Relaxed structures from a DFT study of the gas-phase oxidative addition CuCl + SiH4 → CuH(SiH3)Cl

They can include metastable forms and fragments. Learned potentials proposed many of the starting structures.

A free molecule (1 Cl, 1 Cu, 4 H and 1 Si atoms, triplet), relaxed in ωB97X-D3(BJ):
7
pbc="F F F"
Cu -0.825 0.925 0.696
Cl -1.926 0.955 -1.114
H -1.377 1.797 1.815
Si 0.815 -0.705 -0.231
H 1.441 -0.056 -1.404
H 0.047 -1.919 -0.587
H 1.824 -0.997 0.826
